Relaxed structures from a DFT study of interstitial H in amorphous InGaZnO4

They can include metastable forms and reference structures, such as a clean host or a free molecule. Learned potentials proposed many of the starting structures, and made any amorphous part.

A periodic cell (24 Ga, 1 H, 24 In, 96 O and 24 Zn atoms, charge +1), relaxed in r2SCAN:
169
Lattice="12.9211 0 0 0 12.9211 0 0 0 12.9211" pbc="T T T"
Zn 12.088 5.162 0.058
Ga 8.982 6.789 0.074
O 9.117 11.488 0.1
O 3.653 12.24 0.127
O 8.391 3.674 0.246
O 2.974 6.705 0.44
Ga 10.015 0.101 0.533
In 3.739 4.658 0.467
O 5.854 7.765 0.938
O 1.23 11.163 0.933
O 11.422 9.68 0.957
O 5.877 4.722 1.099
Ga 4.037 8.212 1.094
O 6.484 1.446 1.154
In 7.888 10.054 1.226
O 9.641 1.647 1.436
O 3.537 2.409 1.359
O 0.597 2.451 1.449
In 12.136 7.79 1.442
Ga 12.455 11.038 1.536
Ga 7.948 2.462 1.597
O 0.093 5.871 1.566
O 11.483 12.637 1.556
O 8.331 6.346 1.76
Ga 6.495 6.287 1.878
In 11.527 2.638 2.002
O 4.166 9.865 2.016
In 2.916 11.524 2.078
Ga 2.053 3.102 2.323
H 5.544 10.405 2.343
Zn 4.953 1.429 2.431
O 2.857 4.781 2.372
Zn 1.792 6.606 2.367
O 0.872 8.492 2.598
O 6.474 10.718 2.594
O 10.943 4.388 2.892
O 3.721 7.396 2.86
O 8.983 10.183 3.008
Zn 9.58 5.691 3.072
O 10.764 7.38 3.111
O 3.747 0.075 3.207
O 8.139 3.026 3.3
O 12.333 10.892 3.389
Zn 12.407 5.333 3.672
O 6.14 5.922 3.726
O 4.979 2.81 3.773
Zn 3.954 5.76 3.839
Ga 9.816 8.751 3.833
In 11.143 12.581 3.781
O 11.547 1.744 3.919
O 9.094 0.288 4.009
In 3.807 9.139 4.028
Ga 0.637 9.668 3.99
O 2.272 10.633 4.027
O 1.886 2.749 4.107
Ga 7.206 9.921 4.146
O 1.137 6.058 4.246
O 7.971 8.221 4.207
Zn 9.607 2.218 4.31
In 6.639 3.893 4.348
Ga 3.543 2.982 4.917
O 8.672 5.377 4.853
Ga 7.395 6.714 4.984
O 5.513 9.733 5.023
O 0.875 0.22 5.097
In 2.88 12.668 5.078
Ga 7.852 12.794 5.234
In 0.197 2.373 5.329
O 3.877 4.728 5.431
O 10.407 9.385 5.437
O 6.098 0.219 5.46
O 12.074 4.319 5.524
Ga 1.421 7.227 5.57
O 3.12 7.922 5.567
O 0.324 8.715 5.577
O 7.76 10.921 5.624
O 11.209 12.322 5.835
O 3.596 1.554 6.091
O 9.554 2.754 6.155
O 6.416 3.482 6.326
In 10.117 4.752 6.401
In 9.735 11.071 6.49
O 6.722 6.804 6.643
In 5.56 11.23 6.561
Ga 12.845 12.596 6.598
O 3.481 11.493 6.683
In 11.65 8.541 6.936
In 5.715 1.634 6.993
O 1.678 3.554 7.019
O 10.517 6.8 7.026
O 8.628 12.896 6.98
Zn 0.147 4.827 7.127
O 12.919 1.424 7.233
Zn 3.913 8.467 7.176
In 3.103 5.125 7.305
O 1.294 6.43 7.282
Zn 6.692 5.03 7.425
Ga 9.099 1.685 7.523
O 0.413 11.169 7.595
Zn 2.436 1.92 7.768
Zn 6.684 8.183 7.926
O 4.163 6.75 8.035
O 5.424 9.588 8.001
O 8.671 5.06 8.068
O 10.678 10.134 8.06
Zn 2.248 11.145 8.189
O 5.814 12.577 8.185
O 11.604 4.244 8.289
Ga 9.296 6.777 8.443
O 7.535 1.983 8.513
O 4.412 2.033 8.563
Zn 12.071 2.35 8.667
O 2.852 9.263 8.732
O 8.355 8.321 8.796
O 10.324 1.503 8.854
Zn 1.618 7.711 8.866
O 12.709 8.393 8.948
O 2.262 0.35 8.976
Zn 7.418 0.087 9.17
O 6.086 4.856 9.219
O 3.175 4.409 9.326
In 12.375 10.519 9.404
Zn 9.374 9.792 9.477
In 4.34 0.155 9.618
Zn 7.898 3.74 9.553
Ga 4.463 9.532 9.675
Ga 11.003 4.81 9.928
O 10.328 6.529 9.938
O 8.941 11.814 9.866
In 4.505 6.264 10.013
O 11.99 12.544 10.034
Ga 10.285 0.225 10.137
In 4.897 3.329 10.11
Ga 0.824 0.336 10.211
O 0.385 2.39 10.201
O 1.248 11.202 10.284
O 2.293 6.699 10.448
In 1.462 4.381 10.456
O 5.381 8.144 10.464
O 4.148 11.138 10.516
O 9.645 3.768 10.556
O 10.881 9.557 10.728
O 12.537 5.288 10.942
In 11.835 7.593 10.864
O 6.493 12.815 11.035
O 6.784 3.091 11.194
O 4.402 1.561 11.257
Zn 7.864 11.535 11.509
O 4.846 4.935 11.626
O 9.912 1.016 11.791
O 7.561 6.247 11.929
O 1.154 0.577 12.019
Ga 2.058 7.608 12.04
Zn 6.621 8.157 12.007
In 2.234 10.924 12.016
Zn 6.266 1.458 12.158
Ga 9.75 2.901 12.156
O 2.15 3.571 12.237
Zn 5.215 11.501 12.191
Zn 0.292 2.397 12.334
Ga 6.789 4.604 12.34
O 0.323 8.064 12.283
O 3.163 9.083 12.402
O 6.629 10.264 12.386
Zn 10.213 9.818 12.468
In 2.919 1.379 12.652
O 11.461 3.287 12.827
O 10.805 6.724 12.797
O 8.651 8.625 12.796

A periodic cell (24 Ga, 1 H, 24 In, 96 O and 24 Zn atoms, charge +1), relaxed in HSE06:
169
Lattice="12.9211 0 0 0 12.9211 0 0 0 12.9211" pbc="T T T"
Zn 12.08 5.181 0.048
Ga 8.975 6.802 0.082
O 9.127 11.494 0.11
O 3.652 12.227 0.12
O 8.379 3.645 0.235
Ga 10.026 0.106 0.538
In 3.724 4.669 0.454
O 2.963 6.707 0.451
O 5.832 7.745 0.943
O 11.457 9.683 0.935
O 1.242 11.183 0.945
O 5.856 4.725 1.076
Ga 4.025 8.207 1.114
O 6.484 1.446 1.155
In 7.897 10.072 1.226
O 9.647 1.642 1.45
O 3.514 2.383 1.359
In 12.123 7.793 1.446
O 0.578 2.474 1.465
Ga 12.468 11.039 1.54
Ga 7.952 2.45 1.6
O 0.069 5.883 1.574
O 11.484 12.627 1.557
O 8.319 6.326 1.752
Ga 6.488 6.272 1.87
In 11.517 2.657 2.006
O 4.163 9.859 2.03
In 2.927 11.514 2.081
Ga 2.05 3.094 2.322
H 5.548 10.39 2.341
Zn 4.943 1.433 2.431
O 2.853 4.771 2.355
Zn 1.775 6.611 2.368
O 0.848 8.495 2.599
O 6.474 10.697 2.586
O 10.936 4.386 2.904
O 3.709 7.402 2.877
O 8.969 10.171 3.012
Zn 9.578 5.696 3.072
O 10.742 7.394 3.094
O 3.749 0.058 3.209
O 8.121 3.017 3.304
O 12.337 10.902 3.387
Zn 12.405 5.336 3.675
O 6.144 5.893 3.718
O 4.957 2.819 3.772
Zn 3.933 5.747 3.833
Ga 9.792 8.742 3.84
In 11.147 12.592 3.766
O 11.549 1.744 3.911
O 9.105 0.284 4.023
In 3.806 9.146 4.036
Ga 0.634 9.673 3.988
O 2.272 10.625 4.02
O 1.876 2.756 4.11
Ga 7.202 9.923 4.148
O 1.134 6.072 4.25
O 7.949 8.218 4.208
Zn 9.605 2.218 4.317
In 6.62 3.872 4.342
Ga 3.528 2.987 4.926
O 8.686 5.392 4.861
Ga 7.387 6.7 4.971
O 5.506 9.765 5.018
O 0.896 0.231 5.11
In 2.886 12.683 5.07
In 0.186 2.371 5.319
Ga 7.873 12.785 5.252
O 3.844 4.731 5.441
O 6.128 0.228 5.493
O 12.064 4.31 5.524
O 10.383 9.35 5.451
Ga 1.42 7.239 5.571
O 3.106 7.952 5.571
O 0.311 8.717 5.574
O 7.772 10.917 5.623
O 11.234 12.272 5.799
O 3.608 1.561 6.091
O 9.546 2.757 6.163
O 6.4 3.492 6.317
In 10.112 4.749 6.4
In 9.755 11.057 6.471
O 6.699 6.814 6.621
In 5.559 11.243 6.563
Ga 12.845 12.601 6.588
O 3.496 11.518 6.662
In 11.651 8.534 6.936
In 5.727 1.646 7
O 1.67 3.543 7.038
O 10.549 6.786 7.038
O 8.672 12.881 6.976
Zn 0.137 4.823 7.119
O 12.86 1.429 7.196
Zn 3.939 8.438 7.176
In 3.074 5.116 7.314
O 1.287 6.43 7.272
Zn 6.685 5.045 7.421
Ga 9.116 1.671 7.525
O 0.425 11.202 7.613
Zn 2.466 1.923 7.776
Zn 6.747 8.217 7.877
O 4.13 6.725 8.041
O 5.443 9.58 7.984
O 10.704 10.142 8.045
O 8.669 5.075 8.062
Zn 2.264 11.142 8.156
O 5.81 12.573 8.194
O 11.605 4.24 8.296
Ga 9.324 6.773 8.446
O 7.544 1.974 8.496
O 4.432 2.03 8.569
Zn 12.073 2.345 8.665
O 2.869 9.271 8.712
O 8.396 8.325 8.773
O 10.319 1.503 8.873
Zn 1.63 7.713 8.865
O 12.72 8.406 8.95
O 2.271 0.351 8.988
Zn 7.411 0.089 9.181
O 6.071 4.853 9.212
O 3.152 4.392 9.33
In 12.394 10.524 9.401
Zn 7.896 3.741 9.546
Zn 9.404 9.807 9.462
In 4.339 0.158 9.618
Ga 4.476 9.533 9.654
Ga 11.016 4.807 9.932
O 10.357 6.527 9.936
O 8.946 11.82 9.879
In 4.5 6.268 10.01
O 11.996 12.541 10.031
Ga 10.295 0.222 10.145
In 4.886 3.339 10.108
Ga 0.832 0.325 10.223
O 0.389 2.38 10.196
O 1.241 11.205 10.323
O 2.312 6.716 10.449
In 1.456 4.339 10.461
O 5.357 8.145 10.473
O 4.163 11.137 10.493
O 9.649 3.777 10.558
O 10.894 9.561 10.725
O 12.552 5.268 10.94
In 11.841 7.606 10.856
O 6.5 12.824 11.05
O 4.397 1.562 11.247
O 6.766 3.109 11.185
Zn 7.871 11.554 11.527
O 4.827 4.939 11.614
O 9.928 1.018 11.8
O 7.556 6.253 11.941
O 1.163 0.595 12.024
Ga 2.061 7.604 12.041
Zn 6.597 8.162 12.023
In 2.235 10.916 12.035
Zn 6.263 1.477 12.156
Ga 9.755 2.905 12.152
O 2.153 3.566 12.243
Zn 5.216 11.493 12.168
Ga 6.783 4.609 12.335
O 0.321 8.029 12.274
Zn 0.291 2.392 12.354
O 3.143 9.083 12.429
O 6.64 10.267 12.394
Zn 10.221 9.812 12.471
In 2.931 1.367 12.645
O 11.455 3.293 12.834
O 10.794 6.734 12.791
O 8.656 8.636 12.822

A periodic cell (24 Ga, 24 In, 96 O and 24 Zn atoms), relaxed in r2SCAN:
168
Lattice="12.9211 0 0 0 12.9211 0 0 0 12.9211" pbc="T T T"
Zn 11.955 5.223 0.068
O 3.628 12.299 0.072
Ga 8.893 6.836 0.172
O 9.07 11.481 0.236
O 8.343 3.685 0.291
In 3.722 4.705 0.484
O 2.865 6.757 0.482
Ga 9.99 0.079 0.608
O 5.955 7.878 0.633
Ga 4.121 8.18 0.802
O 1.244 11.2 0.853
O 11.416 9.703 1.032
O 5.818 4.866 1.129
O 6.461 1.485 1.163
O 3.484 2.469 1.343
In 7.445 9.769 1.282
O 0.547 2.595 1.434
O 9.631 1.65 1.476
In 12.111 7.818 1.485
Ga 12.496 11.064 1.515
Ga 7.945 2.457 1.639
O 12.91 5.869 1.577
O 11.492 12.64 1.607
O 3.691 9.7 1.685
O 8.147 6.518 1.869
In 11.485 2.706 2.03
Ga 6.237 6.478 2.008
In 2.921 11.566 2.028
Ga 2.012 3.186 2.323
Zn 1.691 6.526 2.326
Zn 4.917 1.495 2.383
O 2.849 4.863 2.41
O 4.514 7.273 2.602
O 0.927 8.429 2.615
O 10.79 4.413 2.922
O 6.118 10.042 2.859
O 8.79 9.928 2.952
O 3.754 0.116 3.146
Zn 9.413 5.706 3.1
O 10.771 7.311 3.184
O 8.119 2.948 3.365
O 12.565 10.962 3.379
Zn 12.228 5.436 3.693
In 4.204 9.172 3.675
O 4.986 2.808 3.776
In 11.303 12.6 3.837
O 11.582 1.778 3.941
Zn 3.959 5.947 3.948
O 6.212 5.898 3.927
Ga 9.83 8.706 3.889
Ga 0.85 9.693 3.957
O 2.51 10.609 4.007
O 9.173 0.214 4.057
O 1.888 2.744 4.09
O 1.034 6.054 4.209
Ga 7.237 9.739 4.27
Zn 9.621 2.166 4.357
In 6.641 3.88 4.383
O 8.162 8.182 4.688
Ga 3.543 2.998 4.895
O 8.658 5.327 4.964
In 2.926 12.707 5.024
O 0.907 0.227 5.145
O 3.324 7.655 5.102
Ga 7.4 6.66 5.2
Ga 7.866 12.761 5.236
O 5.5 9.421 5.33
O 10.611 9.512 5.343
In 0.216 2.427 5.359
O 3.863 4.727 5.438
O 6.103 0.168 5.483
O 12.03 4.333 5.513
Ga 1.541 7.24 5.453
O 0.552 8.803 5.605
O 7.76 10.895 5.643
O 11.258 12.361 5.893
O 3.571 1.584 6.089
O 9.545 2.728 6.195
O 6.392 3.454 6.36
In 10.112 4.731 6.452
In 9.775 11.078 6.489
Zn 4.683 8.006 6.57
In 5.617 11.175 6.639
O 3.558 11.605 6.658
Ga 12.889 12.632 6.669
O 6.494 6.881 6.79
In 11.755 8.573 6.891
In 5.678 1.604 7.003
O 1.596 3.573 6.984
O 10.553 6.857 6.992
O 8.63 12.876 6.99
Zn 0.085 4.905 7.098
O 1.276 6.459 7.165
O 0.013 1.462 7.272
In 3.04 5.1 7.28
Zn 6.672 5.004 7.437
Ga 9.08 1.659 7.562
O 0.45 11.169 7.63
Zn 2.285 10.755 7.745
Zn 2.349 1.953 7.787
O 3.921 6.864 7.975
O 5.448 9.601 8.046
O 8.621 5.148 8.057
O 10.708 10.12 8.057
O 5.791 12.611 8.227
O 11.546 4.306 8.268
Ga 9.369 6.83 8.436
Zn 6.648 8.135 8.392
O 7.529 2.002 8.558
O 4.361 2.053 8.554
Zn 12.065 2.387 8.699
Zn 1.696 7.688 8.729
O 10.317 1.526 8.889
O 8.441 8.359 8.86
O 12.732 8.379 8.934
O 2.733 9.295 8.86
O 2.149 0.503 9.106
O 6.019 4.886 9.208
Zn 7.363 0.128 9.271
O 3.159 4.423 9.291
In 12.403 10.468 9.436
Zn 9.415 9.872 9.522
In 4.196 0.157 9.556
Zn 7.89 3.783 9.584
Ga 4.389 9.526 9.607
In 4.434 6.253 9.929
O 10.332 6.526 9.946
O 8.93 11.84 9.918
O 11.964 12.541 9.945
Ga 11.039 4.81 9.973
In 4.857 3.34 10.122
Ga 10.275 0.243 10.171
O 5.519 8.088 10.207
Ga 0.81 0.107 10.321
O 0.18 2.811 10.269
O 2.225 6.632 10.408
In 1.436 4.508 10.474
O 1.126 11.172 10.53
O 4.149 11.158 10.486
O 9.636 3.783 10.567
O 10.876 9.601 10.82
In 11.79 7.634 10.897
O 12.488 5.448 11.02
O 6.564 12.88 11.115
O 4.384 1.559 11.245
O 6.742 3.17 11.217
O 4.812 5.013 11.62
Zn 7.908 11.579 11.632
O 9.921 1.019 11.84
Zn 6.741 8.12 11.764
O 7.639 6.209 11.879
O 1.019 0.776 12.011
Ga 1.984 7.565 11.978
O 3.302 8.905 11.985
In 2.381 10.766 12.035
Zn 5.233 11.647 12.113
Zn 6.242 1.531 12.171
Ga 9.694 2.911 12.173
O 2.182 3.658 12.224
Zn 0.196 2.551 12.288
O 0.307 8.118 12.31
O 6.565 10.326 12.349
Ga 6.75 4.673 12.393
In 2.847 1.456 12.606
Zn 10.12 9.853 12.595
O 8.568 8.651 12.752
O 11.363 3.358 12.872
O 10.721 6.804 12.888

A periodic cell (24 Ga, 24 In, 96 O and 24 Zn atoms), relaxed in HSE06:
168
Lattice="12.9211 0 0 0 12.9211 0 0 0 12.9211" pbc="T T T"
Zn 11.918 5.263 0.117
O 3.599 12.303 0.052
Ga 8.878 6.855 0.19
O 9.099 11.493 0.226
O 8.32 3.65 0.265
In 3.711 4.713 0.471
O 2.86 6.762 0.487
Ga 10.011 0.084 0.603
O 5.943 7.881 0.645
Ga 4.115 8.181 0.824
O 1.242 11.253 0.854
O 11.428 9.721 1.035
O 6.454 1.495 1.145
O 5.8 4.877 1.097
O 3.46 2.448 1.312
In 7.415 9.763 1.294
O 0.533 2.597 1.434
O 9.634 1.65 1.469
In 12.099 7.846 1.511
Ga 12.502 11.075 1.528
Ga 7.944 2.446 1.633
O 12.886 5.908 1.614
O 11.498 12.647 1.615
O 3.673 9.692 1.716
O 8.134 6.498 1.871
In 11.483 2.707 2.041
Ga 6.23 6.464 2.009
In 2.921 11.559 2.03
Ga 2.01 3.172 2.308
Zn 1.68 6.531 2.325
Zn 4.902 1.501 2.365
O 2.837 4.849 2.383
O 4.52 7.268 2.617
O 0.906 8.45 2.631
O 10.791 4.411 2.908
O 6.1 10.036 2.869
O 8.761 9.919 2.951
O 3.758 0.098 3.138
Zn 9.415 5.704 3.114
O 10.748 7.326 3.182
O 8.104 2.942 3.358
O 12.561 10.978 3.388
Zn 12.236 5.435 3.688
In 4.192 9.172 3.691
O 4.965 2.813 3.762
In 11.29 12.609 3.827
O 11.586 1.772 3.938
O 6.222 5.865 3.926
Ga 9.796 8.701 3.891
Zn 3.949 5.939 3.954
Ga 0.836 9.704 3.972
O 2.498 10.611 4.009
O 9.177 0.214 4.06
O 1.888 2.742 4.077
O 1.049 6.066 4.21
Ga 7.216 9.731 4.275
Zn 9.615 2.172 4.359
In 6.624 3.854 4.379
O 8.128 8.165 4.664
Ga 3.534 3.002 4.894
O 8.675 5.323 4.985
In 2.939 12.71 5.012
O 3.318 7.664 5.099
O 0.936 0.238 5.159
Ga 7.404 6.636 5.201
Ga 7.878 12.737 5.236
In 0.224 2.426 5.343
O 5.485 9.431 5.337
O 10.584 9.474 5.356
O 6.126 0.158 5.504
O 12.029 4.317 5.483
O 3.854 4.723 5.45
Ga 1.538 7.251 5.455
O 0.528 8.8 5.615
O 7.769 10.881 5.636
O 11.281 12.32 5.868
O 3.591 1.58 6.074
O 9.554 2.714 6.202
O 6.396 3.437 6.35
In 10.117 4.715 6.473
In 9.792 11.061 6.477
Zn 4.696 7.982 6.562
In 5.621 11.179 6.641
O 3.572 11.603 6.628
Ga 12.895 12.632 6.655
O 6.498 6.872 6.785
In 11.722 8.529 6.897
In 5.684 1.6 7.001
O 1.607 3.562 6.951
O 10.526 6.832 7.026
O 8.659 12.845 6.973
Zn 0.089 4.894 7.064
O 1.276 6.454 7.154
O 0.01 1.461 7.251
In 3.025 5.101 7.284
Zn 6.676 4.985 7.449
Ga 9.094 1.624 7.55
Zn 2.289 10.75 7.703
O 0.466 11.212 7.667
Zn 2.382 1.956 7.761
O 3.896 6.864 7.965
O 10.699 10.101 8.049
O 8.604 5.097 8.092
O 5.536 9.619 8.055
O 11.535 4.312 8.21
O 5.779 12.621 8.228
Zn 6.705 8.123 8.385
O 4.372 2.061 8.545
Ga 9.421 6.728 8.534
O 7.555 1.975 8.55
Zn 12.038 2.389 8.633
Zn 1.715 7.708 8.715
O 2.784 9.305 8.809
O 10.328 1.472 8.874
O 12.741 8.383 8.912
O 8.477 8.256 8.96
O 2.152 0.527 9.117
O 5.93 4.922 9.175
Zn 7.357 0.111 9.278
O 3.098 4.411 9.287
In 12.395 10.434 9.426
Zn 9.421 9.835 9.522
In 4.198 0.179 9.557
Zn 7.991 3.731 9.585
Ga 4.428 9.553 9.569
In 4.429 6.28 9.917
O 8.927 11.824 9.933
O 11.966 12.495 9.95
Ga 11.263 4.657 10.041
O 10.462 6.389 9.964
In 4.844 3.369 10.097
Ga 10.283 0.216 10.177
O 5.509 8.103 10.206
Ga 0.821 0.017 10.29
O 12.781 3.153 10.284
O 2.265 6.681 10.416
In 1.452 4.598 10.52
O 1.124 11.12 10.549
O 4.152 11.171 10.462
O 9.72 3.747 10.573
O 10.88 9.572 10.821
In 11.793 7.621 10.922
O 12.584 5.566 11.139
O 6.565 12.899 11.125
O 4.377 1.584 11.229
O 6.74 3.207 11.167
O 4.776 5.011 11.603
Zn 7.902 11.601 11.66
O 9.959 1.014 11.84
Zn 6.725 8.117 11.772
O 1.005 0.894 11.877
O 7.635 6.218 11.892
Ga 1.978 7.589 11.994
O 3.298 8.919 12.032
Zn 6.245 1.573 12.147
In 2.376 10.751 12.057
Zn 5.222 11.662 12.093
Ga 9.71 2.906 12.181
O 2.154 3.655 12.215
Zn 0.175 2.621 12.281
O 0.316 8.175 12.309
Ga 6.746 4.679 12.375
O 6.557 10.358 12.386
In 2.832 1.457 12.571
Zn 10.12 9.844 12.605
O 8.545 8.665 12.773
O 11.349 3.392 12.912
O 10.702 6.846 12.919

A periodic cell (24 Ga, 1 H, 24 In, 96 O and 24 Zn atoms, charge +1), relaxed in r2SCAN:
169
Lattice="12.9211 0 0 0 12.9211 0 0 0 12.9211" pbc="T T T"
Zn 12.042 5.158 0.126
Ga 8.991 6.827 0.106
O 3.711 12.251 0.083
O 9.019 11.503 0.226
O 8.385 3.693 0.256
In 3.762 4.634 0.447
O 3.027 6.708 0.366
Ga 9.945 0.093 0.572
O 5.944 7.764 0.93
O 11.585 9.793 0.853
Ga 4.074 8.193 1.033
O 1.345 11.198 0.967
O 5.887 4.76 1.104
O 6.479 1.513 1.163
In 7.001 9.665 1.161
O 3.546 2.395 1.337
O 0.587 2.387 1.416
In 12.194 7.902 1.415
O 9.591 1.648 1.487
Ga 12.54 11.169 1.529
O 11.494 12.724 1.532
O 0.102 5.954 1.555
Ga 7.94 2.52 1.651
O 8.403 6.304 1.77
Ga 6.571 6.258 1.932
In 11.515 2.529 2.009
O 4.436 9.815 1.951
In 3.117 11.455 2.031
Zn 1.81 6.675 2.182
Ga 2.036 3.05 2.275
O 2.756 4.762 2.278
Zn 4.964 1.408 2.41
O 0.977 8.507 2.583
O 11.099 4.402 2.786
O 3.782 7.331 2.79
O 7.225 10.77 2.789
H 8.892 10.856 2.914
Zn 9.789 5.765 3.034
O 10.824 7.551 3.054
O 3.799 0.051 3.197
O 9.815 10.641 3.203
O 8.082 3.139 3.348
O 12.531 11.009 3.38
Zn 12.596 5.246 3.623
O 4.902 2.778 3.753
O 6.353 6.013 3.774
In 10.985 12.456 3.758
O 11.469 1.673 3.933
Zn 3.46 5.759 3.907
Ga 9.994 8.909 3.907
In 3.878 9.059 3.945
Ga 0.739 9.71 3.956
O 2.422 10.597 3.988
O 8.986 0.355 4.052
O 1.822 2.777 4.076
O 8.13 8.372 4.102
O 1.32 6.054 4.232
In 6.463 3.962 4.312
Zn 9.53 2.24 4.354
Ga 7.091 9.877 4.352
O 9.016 5.558 4.839
Ga 3.475 2.946 4.908
Ga 7.672 6.782 4.926
O 0.926 0.207 5.147
O 5.441 9.717 5.112
In 2.915 12.623 5.059
In 0.121 2.307 5.278
Ga 7.804 12.769 5.281
O 3.911 4.689 5.399
O 6.048 0.189 5.516
O 12.152 4.329 5.489
O 3.147 7.894 5.517
O 0.327 8.739 5.536
Ga 1.421 7.267 5.571
O 10.396 9.375 5.61
O 7.739 10.897 5.76
O 11.197 12.305 5.828
O 3.581 1.529 6.071
O 9.628 2.798 6.196
O 6.457 3.528 6.302
In 10.213 4.801 6.434
O 6.959 6.881 6.584
In 9.737 11.108 6.607
Ga 12.834 12.575 6.596
In 5.518 11.264 6.658
O 3.445 11.516 6.751
O 8.616 0.009 7.003
In 5.728 1.687 6.99
O 1.724 3.574 7.003
In 11.713 8.6 7.029
Zn 0.199 4.811 7.117
O 10.613 6.834 7.138
Zn 3.943 8.43 7.138
O 12.9 1.428 7.222
In 3.144 5.115 7.288
O 1.321 6.452 7.273
Zn 6.75 5.106 7.387
Ga 9.097 1.719 7.532
O 0.329 11.137 7.627
Zn 2.374 1.896 7.698
O 4.3 6.702 7.938
Zn 6.732 8.207 7.898
O 5.439 9.579 8.005
O 8.712 5.087 8.078
O 10.637 10.146 8.182
Zn 2.172 11.086 8.205
O 5.81 12.627 8.238
O 11.655 4.267 8.305
O 7.522 2.014 8.512
O 4.374 2.082 8.514
Ga 9.325 6.804 8.488
Zn 12.049 2.353 8.66
O 2.856 9.21 8.679
O 2.191 0.377 8.94
O 10.312 1.505 8.873
Zn 1.572 7.72 8.872
O 8.319 8.296 8.938
O 12.693 8.434 9.025
Zn 7.406 0.128 9.237
O 6.113 4.853 9.178
O 3.188 4.439 9.334
In 4.24 0.194 9.532
Zn 7.926 3.779 9.538
In 12.304 10.545 9.515
Ga 4.444 9.527 9.648
Zn 9.338 9.793 9.598
O 8.918 11.839 9.908
Ga 11.038 4.828 9.953
In 4.49 6.229 9.958
O 10.333 6.532 9.999
In 4.931 3.325 10.083
O 11.965 12.573 10.095
Ga 10.252 0.248 10.178
Ga 0.792 0.367 10.2
O 0.361 2.393 10.211
O 1.241 11.192 10.259
O 2.314 6.714 10.408
O 5.329 8.105 10.414
O 4.088 11.162 10.413
In 1.458 4.379 10.458
O 9.667 3.777 10.554
In 11.779 7.652 10.948
O 10.802 9.587 10.89
O 12.552 5.282 10.993
O 6.549 12.831 11.097
O 4.417 1.546 11.205
O 6.804 3.101 11.182
O 4.883 4.932 11.613
Zn 7.896 11.547 11.618
Zn 6.75 8.044 11.718
O 9.867 1.036 11.826
O 7.618 6.235 11.899
O 1.183 0.551 11.997
Ga 2.089 7.638 11.983
In 2.223 10.967 12.007
Zn 5.212 11.587 12.008
O 6.501 10.183 12.142
Zn 6.291 1.486 12.171
Ga 9.74 2.917 12.162
O 2.176 3.551 12.217
Zn 0.274 2.382 12.328
Ga 6.808 4.605 12.338
O 0.367 8.075 12.274
O 3.179 9.112 12.389
In 2.938 1.38 12.615
Zn 10.05 9.88 12.7
O 11.449 3.28 12.846
O 10.813 6.783 12.832
O 8.52 8.641 12.903
